Relaxed surfaces of Te7O40Sn16 (P1)

Miller indices refer to the conventional cell with roughly a = 5.8 Å, b = 4.8 Å, c = 33.0 Å, alpha = 90.0°, beta = 90.0°, gamma = 90.0°. A slab's termination, or an adsorbate's site, needn't be the most stable one. Unless it was free, the lattice is the bulk crystal's, which may come from another functional.

A (001) slab (40 O, 16 Sn and 7 Te atoms), relaxed in r2SCAN+rVV10 with the first 48 atoms held:
63
Lattice="4.7562 0 0 0.0016 5.7206 0 0 0 43.8544" pbc="T T F"
O 3.734 1.072 11.803
O 3.041 3.928 11.788
Te 2.176 2.226 12.213
Te 4.598 5.088 12.223
O 1.275 0.553 13.23
O 0.744 3.41 13.236
O 2.994 2.217 14.111
O 3.777 5.075 14.112
Sn 2.211 0.486 14.986
Sn 4.561 3.342 14.987
O 0.72 1.674 15.801
O 1.295 4.537 15.8
O 3.136 0.344 16.81
O 3.635 3.204 16.81
Sn 4.58 1.554 17.634
Sn 2.191 4.415 17.633
O 1.268 2.76 18.45
O 0.747 5.62 18.45
O 3.644 1.42 19.468
O 3.126 4.28 19.467
Sn 2.196 2.626 20.284
Sn 4.574 5.486 20.285
O 1.269 0.97 21.095
O 0.744 3.83 21.096
O 3.121 2.494 22.123
O 3.649 5.354 22.123
Sn 2.194 0.837 22.934
Sn 4.574 3.697 22.934
O 0.741 2.04 23.745
O 1.271 4.9 23.745
O 3.119 0.706 24.773
O 3.649 3.566 24.773
Sn 4.573 1.909 25.584
Sn 2.196 4.769 25.584
O 0.742 0.252 26.395
O 1.27 3.112 26.395
O 3.647 1.776 27.423
O 3.121 4.636 27.423
Sn 4.573 0.119 28.234
Sn 2.194 2.979 28.233
O 0.746 4.185 29.049
O 1.265 1.325 29.05
O 3.121 2.847 30.069
O 3.646 5.708 30.069
Sn 2.2 1.191 30.885
Sn 4.568 4.051 30.883
O 0.753 2.399 31.707
O 1.257 5.259 31.706
Te 2.11 1.682 7.125
Te 0.389 3.587 8.179
Te 2.16 5.521 9.117
O 3.098 1.069 32.715
O 3.668 3.929 32.714
Sn 4.584 2.264 33.532
Sn 2.182 5.123 33.532
O 0.622 0.539 34.412
O 1.386 3.4 34.412
O 3.628 2.179 35.274
O 3.137 5.038 35.275
Te 4.553 0.528 36.303
Te 2.217 3.389 36.302
O 1.312 1.714 36.736
O 0.7 4.575 36.735

A (001) slab (40 O, 16 Sn and 7 Te atoms), relaxed in r2SCAN+rVV10 with the first 48 atoms held:
63
Lattice="4.7562 0 0 0.0016 5.7206 0 0 0 44.0248" pbc="T T F"
O 3.136 0.344 12.162
O 3.635 3.204 12.162
Sn 4.58 1.554 12.986
Sn 2.191 4.415 12.985
O 1.268 2.76 13.802
O 0.747 5.62 13.802
O 3.644 1.42 14.82
O 3.126 4.28 14.82
Sn 2.196 2.626 15.636
Sn 4.574 5.486 15.637
O 1.269 0.97 16.447
O 0.744 3.83 16.448
O 3.121 2.494 17.475
O 3.649 5.354 17.475
Sn 2.194 0.837 18.286
Sn 4.574 3.697 18.286
O 0.741 2.04 19.097
O 1.271 4.9 19.097
O 3.119 0.706 20.125
O 3.649 3.566 20.125
Sn 4.573 1.909 20.936
Sn 2.196 4.769 20.936
O 0.742 0.252 21.747
O 1.27 3.112 21.747
O 3.647 1.776 22.775
O 3.121 4.636 22.775
Sn 4.573 0.119 23.586
Sn 2.194 2.979 23.586
O 1.265 1.325 24.402
O 0.746 4.185 24.401
O 3.121 2.847 25.421
O 3.646 5.708 25.421
Sn 2.2 1.191 26.237
Sn 4.568 4.051 26.235
O 0.753 2.399 27.059
O 1.257 5.259 27.058
O 3.093 1.071 28.072
O 3.674 3.934 28.07
Sn 4.585 2.264 28.884
Sn 2.18 5.119 28.882
O 0.606 0.524 29.751
O 1.406 3.38 29.751
O 3.655 2.199 30.642
O 3.104 5.057 30.644
Te 4.563 0.518 31.645
Te 2.212 3.386 31.656
O 0.645 4.521 32.044
O 1.358 1.673 32.066
O 3.69 1.03 7.135
O 3.082 3.89 7.135
Te 2.175 2.22 7.567
Te 4.597 5.079 7.569
O 1.252 0.567 8.596
O 0.764 3.428 8.597
O 3.005 2.205 9.457
O 3.768 5.065 9.457
Sn 2.209 0.482 10.338
Sn 4.562 3.341 10.338
O 0.724 1.677 11.156
O 1.291 4.538 11.156
Te 2.385 0.344 34.924
Te 0.66 2.292 35.911
Te 2.411 4.198 36.928
